Relaxed structures from a DFT study of the ligand transfer O* + SF4 → O-SF3* + F*, which hands F to a top Mo atom (originally bonded to 6 O) on bare α-MoO3(010)

They can include metastable forms and reference structures, such as a clean host or a free molecule. Learned potentials proposed many of the starting structures, and made any amorphous part.

A slab (F4Mo18O54S), relaxed in r2SCAN+rVV10 with the first 27 atoms held:
77
Lattice="11.0355 0 0 0 11.7096 0 0 0 22.5" pbc="T T F"
O 2.753 3.767 6
O 6.432 3.767 6
O 10.111 3.767 6
O 2.753 7.671 6
O 6.432 7.671 6
O 10.111 7.671 6
O 2.753 11.574 6
O 6.432 11.574 6
O 10.111 11.574 6
Mo 2.754 3.602 7.657
Mo 6.432 3.602 7.657
Mo 10.111 3.602 7.657
Mo 2.754 7.505 7.657
Mo 6.432 7.505 7.657
Mo 10.111 7.505 7.657
Mo 2.754 11.409 7.657
Mo 6.432 11.409 7.657
Mo 10.111 11.409 7.657
O 2.754 1.868 7.876
O 6.432 1.868 7.876
O 10.111 1.868 7.876
O 2.754 5.771 7.876
O 6.432 5.771 7.876
O 10.111 5.771 7.876
O 2.754 9.674 7.876
O 6.432 9.674 7.876
O 10.111 9.674 7.876
O 0.915 3.897 8.177
O 4.593 3.895 8.179
O 8.271 3.897 8.177
O 0.911 7.802 8.191
O 4.592 7.799 8.172
O 8.275 7.801 8.187
O 0.912 11.697 8.188
O 4.592 11.702 8.178
O 8.275 11.696 8.181
O 2.754 3.889 10.041
O 6.431 3.886 10.042
O 10.112 3.887 10.035
O 2.758 7.788 10.021
O 6.427 7.793 10.021
O 2.754 11.701 10.031
O 6.429 11.7 10.036
O 10.112 7.802 10.078
O 10.115 11.69 10.089
O 0.912 2.018 10.278
O 4.591 2.017 10.31
O 8.278 2.013 10.277
O 0.914 5.915 10.294
O 4.594 5.917 10.303
O 8.272 5.912 10.298
O 4.589 9.823 10.301
O 0.939 9.819 10.351
O 8.254 9.826 10.352
Mo 4.593 8.088 10.55
Mo 0.92 0.292 10.568
Mo 4.592 0.282 10.557
Mo 8.264 0.286 10.58
Mo 0.914 4.184 10.552
Mo 4.593 4.184 10.561
Mo 8.272 4.18 10.553
Mo 0.923 8.083 10.564
Mo 8.262 8.087 10.571
O 4.586 0.129 12.216
O 0.989 0.203 12.235
O 8.192 0.21 12.24
O 0.91 4.034 12.212
O 4.592 4.042 12.221
O 8.277 4.03 12.213
O 0.996 7.879 12.222
O 4.59 7.94 12.209
O 8.181 7.883 12.22
F 10.102 9.887 12.646
S 10.941 9.865 14.145
F 10.044 8.651 14.526
F 10.03 11.054 14.567
F 0.512 9.842 15.675

A slab (F4Mo18O54S), relaxed in r2SCAN+rVV10 with the first 27 atoms held:
77
Lattice="11.0355 0 0 0 11.7096 0 0 0 22.5" pbc="T T F"
O 2.753 3.767 6
O 6.432 3.767 6
O 10.111 3.767 6
O 2.753 7.671 6
O 6.432 7.671 6
O 10.111 7.671 6
O 2.753 11.574 6
O 6.432 11.574 6
O 10.111 11.574 6
Mo 2.754 3.602 7.657
Mo 6.432 3.602 7.657
Mo 10.111 3.602 7.657
Mo 2.754 7.505 7.657
Mo 6.432 7.505 7.657
Mo 10.111 7.505 7.657
Mo 2.754 11.409 7.657
Mo 6.432 11.409 7.657
Mo 10.111 11.409 7.657
O 2.754 1.868 7.876
O 6.432 1.868 7.876
O 10.111 1.868 7.876
O 2.754 5.771 7.876
O 6.432 5.771 7.876
O 10.111 5.771 7.876
O 2.754 9.674 7.876
O 6.432 9.674 7.876
O 10.111 9.674 7.876
O 0.911 3.895 8.189
O 4.593 3.895 8.174
O 8.274 3.895 8.187
O 0.914 7.797 8.181
O 4.593 7.798 8.18
O 8.272 7.798 8.181
O 0.913 11.702 8.18
O 4.593 11.702 8.178
O 8.272 11.702 8.18
O 2.756 3.89 10.026
O 6.429 3.891 10.028
O 2.753 7.792 10.043
O 6.432 7.792 10.043
O 10.111 7.792 10.045
O 2.756 11.696 10.038
O 6.431 11.697 10.039
O 10.11 3.889 10.074
O 10.111 11.696 10.056
O 0.915 2.015 10.311
O 4.593 2.017 10.303
O 8.271 2.016 10.311
O 0.914 5.915 10.311
O 4.593 5.918 10.307
O 8.271 5.915 10.311
O 0.915 9.823 10.311
O 4.593 9.822 10.31
O 8.271 9.824 10.311
Mo 0.917 0.28 10.566
Mo 4.593 0.283 10.56
Mo 8.269 0.28 10.567
Mo 0.923 4.182 10.558
Mo 4.592 4.183 10.555
Mo 8.262 4.182 10.56
Mo 0.914 8.089 10.564
Mo 4.593 8.088 10.562
Mo 8.271 8.089 10.563
O 0.942 0.135 12.224
O 4.593 0.14 12.219
O 8.248 0.137 12.225
O 0.983 4.03 12.22
O 4.589 4.033 12.214
O 8.202 4.033 12.222
O 0.917 7.941 12.222
O 4.593 7.94 12.221
O 8.269 7.94 12.221
F 10.159 1.465 14.286
S 10.138 3.136 14.285
F 10.127 4.789 14.484
F 0.349 3.09 15.222
F 8.979 3.061 15.325

A slab (F4Mo18O54S), relaxed in r2SCAN+rVV10 with the first 27 atoms held:
77
Lattice="11.0355 0 0 0 11.7096 0 0 0 22.5" pbc="T T F"
O 2.753 3.767 6
O 6.432 3.767 6
O 10.111 3.767 6
O 2.753 7.671 6
O 6.432 7.671 6
O 10.111 7.671 6
O 2.753 11.574 6
O 6.432 11.574 6
O 10.111 11.574 6
Mo 2.754 3.602 7.657
Mo 6.432 3.602 7.657
Mo 10.111 3.602 7.657
Mo 2.754 7.505 7.657
Mo 6.432 7.505 7.657
Mo 10.111 7.505 7.657
Mo 2.754 11.409 7.657
Mo 6.432 11.409 7.657
Mo 10.111 11.409 7.657
O 2.754 1.868 7.876
O 6.432 1.868 7.876
O 10.111 1.868 7.876
O 2.754 5.771 7.876
O 6.432 5.771 7.876
O 10.111 5.771 7.876
O 2.754 9.674 7.876
O 6.432 9.674 7.876
O 10.111 9.674 7.876
O 0.917 3.891 8.19
O 4.589 3.889 8.182
O 8.272 3.895 8.177
O 0.914 7.8 8.177
O 4.593 7.8 8.177
O 8.272 7.799 8.179
O 0.917 11.705 8.19
O 4.589 11.704 8.186
O 8.272 11.702 8.172
O 6.436 3.893 10.035
O 10.11 3.895 10.031
O 2.753 7.79 10.035
O 6.433 7.789 10.042
O 10.11 7.792 10.041
O 6.437 11.696 10.023
O 10.107 11.691 10.022
O 2.75 3.885 10.094
O 2.752 11.705 10.073
O 8.275 2.016 10.301
O 0.917 5.921 10.278
O 4.588 5.916 10.277
O 8.273 5.92 10.31
O 0.915 9.818 10.293
O 4.592 9.815 10.299
O 8.27 9.821 10.303
O 0.891 2.013 10.35
O 4.61 2.019 10.352
Mo 0.907 0.276 10.563
Mo 4.602 0.28 10.571
Mo 8.272 0.282 10.55
Mo 0.909 4.195 10.568
Mo 4.601 4.189 10.581
Mo 8.272 4.185 10.557
Mo 0.915 8.087 10.552
Mo 4.592 8.083 10.554
Mo 8.271 8.088 10.561
O 0.838 0.073 12.221
O 4.679 0.078 12.22
O 8.276 0.133 12.21
O 8.278 4.032 12.216
O 0.836 4.106 12.235
O 4.677 4.114 12.24
O 0.918 7.938 12.212
O 4.587 7.932 12.214
O 8.272 7.945 12.221
F 2.766 2.088 12.647
S 1.929 2.068 14.147
F 2.835 0.863 14.534
F 2.831 3.267 14.563
F 1.324 2.049 15.678

A slab (F4Mo18O54S), relaxed in r2SCAN+rVV10 with the first 27 atoms held:
77
Lattice="11.0355 0 0 0 11.7096 0 0 0 22.5" pbc="T T F"
O 2.753 3.767 6
O 6.432 3.767 6
O 10.111 3.767 6
O 2.753 7.671 6
O 6.432 7.671 6
O 10.111 7.671 6
O 2.753 11.574 6
O 6.432 11.574 6
O 10.111 11.574 6
Mo 2.754 3.602 7.657
Mo 6.432 3.602 7.657
Mo 10.111 3.602 7.657
Mo 2.754 7.505 7.657
Mo 6.432 7.505 7.657
Mo 10.111 7.505 7.657
Mo 2.754 11.409 7.657
Mo 6.432 11.409 7.657
Mo 10.111 11.409 7.657
O 2.754 1.868 7.876
O 6.432 1.868 7.876
O 10.111 1.868 7.876
O 2.754 5.771 7.876
O 6.432 5.771 7.876
O 10.111 5.771 7.876
O 2.754 9.674 7.876
O 6.432 9.674 7.876
O 10.111 9.674 7.876
O 0.911 3.893 8.174
O 4.595 3.893 8.18
O 8.266 3.894 8.205
O 0.914 7.795 8.18
O 4.594 7.797 8.178
O 8.272 7.797 8.181
O 0.913 11.704 8.16
O 4.596 11.708 8.158
O 8.276 0.004 8.256
O 6.423 0.005 9.947
O 2.738 3.899 10.036
O 10.093 3.86 10.009
O 2.749 7.772 10.044
O 6.445 7.813 10.042
O 10.107 7.799 10.038
O 2.763 11.707 9.983
O 10.123 11.663 9.953
O 6.434 3.906 10.086
O 8.159 1.903 10.28
O 0.899 2.009 10.31
O 4.583 2.041 10.336
O 0.88 5.907 10.306
O 4.601 5.92 10.276
O 8.274 5.953 10.338
O 0.92 9.812 10.295
O 4.577 9.809 10.274
O 8.302 9.855 10.257
Mo 0.951 0.273 10.541
Mo 4.64 0.293 10.517
Mo 8.274 4.221 10.538
Mo 8.278 8.118 10.547
Mo 8.34 0.242 10.635
Mo 0.902 4.173 10.556
Mo 4.577 4.192 10.579
Mo 0.919 8.081 10.558
Mo 4.593 8.086 10.552
F 9.408 0.69 12.109
F 7.388 11.343 12.122
O 1.034 0.099 12.192
O 4.593 0.072 12.169
O 0.894 4.028 12.215
O 8.388 4.029 12.186
O 4.489 4.119 12.238
O 0.913 7.94 12.218
O 4.599 7.952 12.214
O 8.281 8.009 12.209
O 6.462 2.188 12.795
S 6.492 1.629 14.108
F 7.815 2.196 14.792
F 5.53 2.549 14.987

A slab (F4Mo18O54S), relaxed in r2SCAN+rVV10 with the first 27 atoms held:
77
Lattice="11.0355 0 0 0 11.7096 0 0 0 22.5" pbc="T T F"
O 2.753 3.767 6
O 6.432 3.767 6
O 10.111 3.767 6
O 2.753 7.671 6
O 6.432 7.671 6
O 10.111 7.671 6
O 2.753 11.574 6
O 6.432 11.574 6
O 10.111 11.574 6
Mo 2.754 3.602 7.657
Mo 6.432 3.602 7.657
Mo 10.111 3.602 7.657
Mo 2.754 7.505 7.657
Mo 6.432 7.505 7.657
Mo 10.111 7.505 7.657
Mo 2.754 11.409 7.657
Mo 6.432 11.409 7.657
Mo 10.111 11.409 7.657
O 2.754 1.868 7.876
O 6.432 1.868 7.876
O 10.111 1.868 7.876
O 2.754 5.771 7.876
O 6.432 5.771 7.876
O 10.111 5.771 7.876
O 2.754 9.674 7.876
O 6.432 9.674 7.876
O 10.111 9.674 7.876
O 0.912 11.678 8.053
O 4.606 0.009 8.182
O 8.253 0.027 8.211
O 0.915 3.879 8.211
O 4.592 3.891 8.191
O 8.271 3.898 8.191
O 0.913 7.808 8.214
O 4.592 7.786 8.178
O 8.278 7.79 8.192
O 6.444 11.697 9.909
O 10.02 11.703 9.949
O 6.434 3.947 10.05
O 10.114 3.884 10.044
O 6.437 7.739 10.036
O 2.826 11.673 10.026
O 2.744 3.846 10.068
O 2.747 7.819 10.052
O 10.136 7.871 10.079
O 8.247 2.05 10.313
O 0.916 5.914 10.34
O 4.546 5.915 10.305
O 8.324 5.942 10.322
O 4.641 9.788 10.259
O 8.21 9.798 10.258
Mo 8.346 0.314 10.4
O 4.636 2.034 10.366
Mo 4.664 0.287 10.507
O 0.829 1.881 10.515
O 1.006 9.927 10.526
Mo 0.913 4.192 10.573
Mo 4.586 4.182 10.575
Mo 8.281 4.202 10.556
Mo 4.604 8.074 10.553
Mo 8.269 8.086 10.551
Mo 0.935 8.171 10.588
Mo 1.239 0.32 11.16
O 8.168 0.034 12.14
O 4.858 0.006 12.156
O 0.902 4.041 12.236
O 8.276 4.038 12.216
O 4.603 4.065 12.238
O 0.941 7.882 12.229
O 4.63 7.972 12.222
O 8.217 8.01 12.231
F 10.921 11.425 12.303
O 2.216 0.704 12.454
S 7.246 10.528 13.376
F 8.649 10.262 13.952
F 6.903 0.099 14.161
F 6.556 9.609 14.479

A slab (F4Mo18O54S), relaxed in r2SCAN+rVV10 with the first 27 atoms held:
77
Lattice="11.0355 0 0 0 11.7096 0 0 0 22.5" pbc="T T F"
O 2.753 3.767 6
O 6.432 3.767 6
O 10.111 3.767 6
O 2.753 7.671 6
O 6.432 7.671 6
O 10.111 7.671 6
O 2.753 11.574 6
O 6.432 11.574 6
O 10.111 11.574 6
Mo 2.754 3.602 7.657
Mo 6.432 3.602 7.657
Mo 10.111 3.602 7.657
Mo 2.754 7.505 7.657
Mo 6.432 7.505 7.657
Mo 10.111 7.505 7.657
Mo 2.754 11.409 7.657
Mo 6.432 11.409 7.657
Mo 10.111 11.409 7.657
O 2.754 1.868 7.876
O 6.432 1.868 7.876
O 10.111 1.868 7.876
O 2.754 5.771 7.876
O 6.432 5.771 7.876
O 10.111 5.771 7.876
O 2.754 9.674 7.876
O 6.432 9.674 7.876
O 10.111 9.674 7.876
O 0.912 11.679 8.061
O 4.605 0.002 8.174
O 8.255 0.023 8.207
O 0.914 3.881 8.212
O 4.592 3.895 8.187
O 8.271 3.897 8.191
O 0.915 7.805 8.212
O 4.593 7.787 8.185
O 8.276 7.789 8.193
O 6.449 11.694 9.922
O 10.113 3.884 10.044
O 2.818 11.682 10.025
O 10.023 11.706 9.967
O 2.739 3.844 10.066
O 6.435 3.948 10.054
O 6.438 7.741 10.057
O 2.743 7.818 10.053
O 10.137 7.859 10.051
O 4.635 2.044 10.332
O 8.241 2.053 10.336
O 0.916 5.916 10.348
O 4.542 5.912 10.3
O 8.322 5.939 10.313
O 4.633 9.793 10.289
O 8.227 9.787 10.259
Mo 8.342 0.314 10.423
Mo 4.669 0.298 10.515
O 0.816 1.877 10.494
Mo 8.272 8.077 10.545
O 0.994 9.922 10.487
Mo 0.911 4.192 10.57
Mo 4.584 4.179 10.574
Mo 8.279 4.199 10.561
Mo 4.599 8.073 10.561
Mo 0.928 8.166 10.573
Mo 1.224 0.307 11.113
O 8.207 0.014 12.149
O 4.801 0.069 12.164
O 0.899 4.027 12.231
O 4.596 4.062 12.236
O 8.281 4.052 12.222
O 0.904 7.911 12.222
O 4.601 7.947 12.227
O 8.293 7.998 12.23
F 10.924 11.354 12.316
O 2.154 0.688 12.441
S 8.848 10.361 13.513
F 7.352 10.2 13.851
F 9.143 11.608 14.369
F 9.298 9.386 14.68

A slab (F4Mo18O54S), relaxed in r2SCAN+rVV10 with the first 27 atoms held:
77
Lattice="11.0355 0 0 0 11.7096 0 0 0 22.5" pbc="T T F"
O 2.753 3.767 6
O 6.432 3.767 6
O 10.111 3.767 6
O 2.753 7.671 6
O 6.432 7.671 6
O 10.111 7.671 6
O 2.753 11.574 6
O 6.432 11.574 6
O 10.111 11.574 6
Mo 2.754 3.602 7.657
Mo 6.432 3.602 7.657
Mo 10.111 3.602 7.657
Mo 2.754 7.505 7.657
Mo 6.432 7.505 7.657
Mo 10.111 7.505 7.657
Mo 2.754 11.409 7.657
Mo 6.432 11.409 7.657
Mo 10.111 11.409 7.657
O 2.754 1.868 7.876
O 6.432 1.868 7.876
O 10.111 1.868 7.876
O 2.754 5.771 7.876
O 6.432 5.771 7.876
O 10.111 5.771 7.876
O 2.754 9.674 7.876
O 6.432 9.674 7.876
O 10.111 9.674 7.876
O 0.922 0.001 8.226
O 0.913 3.906 8.201
O 4.588 3.893 8.184
O 8.268 3.9 8.176
O 0.914 7.794 8.194
O 4.591 7.792 8.185
O 8.273 7.793 8.185
O 4.596 11.707 8.165
O 8.273 11.706 8.154
O 10.102 -0.001 9.952
O 2.729 3.856 10.039
O 10.104 3.925 10.013
O 2.743 7.811 10.043
O 2.789 11.627 9.962
O 6.447 11.708 9.989
O 6.418 3.902 10.059
O 6.428 7.769 10.05
O 10.122 7.812 10.05
O 0.772 1.949 10.186
O 4.588 2.012 10.329
O 8.273 2.045 10.284
O 4.553 5.902 10.307
O 8.268 5.918 10.317
O 4.611 9.807 10.307
O 8.251 9.813 10.292
O 0.925 9.878 10.292
O 0.922 5.935 10.414
Mo 8.344 0.3 10.508
Mo 0.901 4.197 10.531
Mo 1.026 0.308 10.632
Mo 4.649 0.276 10.56
Mo 4.577 4.169 10.57
Mo 8.264 4.18 10.56
Mo 0.917 8.144 10.556
Mo 4.596 8.078 10.56
Mo 8.271 8.089 10.561
F 2.257 1.024 11.979
O 4.769 0.08 12.209
O 8.359 0.139 12.17
O 0.876 3.899 12.175
O 4.57 4.039 12.231
O 8.297 4.026 12.221
O 4.584 7.932 12.222
O 0.925 8.033 12.22
O 8.278 7.956 12.224
O 0.193 11.607 12.192
S 0.672 0.495 13.9
F 1.659 11.01 13.953
F 10.416 11.491 14.371
F 1.047 0.86 15.438

A slab (F4Mo18O54S), relaxed in r2SCAN+rVV10 with the first 27 atoms held:
77
Lattice="11.0355 0 0 0 11.7096 0 0 0 22.5" pbc="T T F"
O 2.753 3.767 6
O 6.432 3.767 6
O 10.111 3.767 6
O 2.753 7.671 6
O 6.432 7.671 6
O 10.111 7.671 6
O 2.753 11.574 6
O 6.432 11.574 6
O 10.111 11.574 6
Mo 2.754 3.602 7.657
Mo 6.432 3.602 7.657
Mo 10.111 3.602 7.657
Mo 2.754 7.505 7.657
Mo 6.432 7.505 7.657
Mo 10.111 7.505 7.657
Mo 2.754 11.409 7.657
Mo 6.432 11.409 7.657
Mo 10.111 11.409 7.657
O 2.754 1.868 7.876
O 6.432 1.868 7.876
O 10.111 1.868 7.876
O 2.754 5.771 7.876
O 6.432 5.771 7.876
O 10.111 5.771 7.876
O 2.754 9.674 7.876
O 6.432 9.674 7.876
O 10.111 9.674 7.876
O 0.922 0 8.226
O 0.913 3.905 8.201
O 4.588 3.893 8.185
O 8.268 3.9 8.176
O 0.914 7.794 8.194
O 4.591 7.792 8.185
O 8.273 7.793 8.185
O 4.596 11.707 8.165
O 8.273 11.705 8.154
O 10.103 0 9.952
O 2.729 3.857 10.039
O 10.104 3.924 10.013
O 2.743 7.811 10.043
O 6.428 7.769 10.05
O 2.788 11.627 9.961
O 6.447 11.708 9.989
O 6.417 3.902 10.06
O 10.122 7.812 10.051
O 0.775 1.948 10.189
O 4.587 2.012 10.329
O 8.272 2.045 10.283
O 4.553 5.903 10.307
O 8.269 5.918 10.318
O 4.611 9.807 10.306
O 8.251 9.813 10.292
O 0.926 9.877 10.295
O 0.922 5.935 10.413
Mo 8.343 0.3 10.507
Mo 0.901 4.197 10.531
Mo 1.025 0.307 10.633
Mo 4.648 0.276 10.56
Mo 4.577 4.169 10.57
Mo 8.264 4.18 10.561
Mo 0.917 8.143 10.557
Mo 4.595 8.079 10.56
Mo 8.27 8.089 10.561
F 2.257 1.012 11.983
O 4.77 0.079 12.209
O 8.357 0.139 12.17
O 0.876 3.9 12.175
O 4.57 4.039 12.231
O 8.297 4.026 12.221
O 4.584 7.933 12.221
O 0.925 8.03 12.221
O 8.277 7.956 12.223
O 0.186 11.607 12.192
S 0.68 0.456 13.905
F 1.655 10.959 13.929
F 10.418 11.458 14.37
F 1.068 0.783 15.449
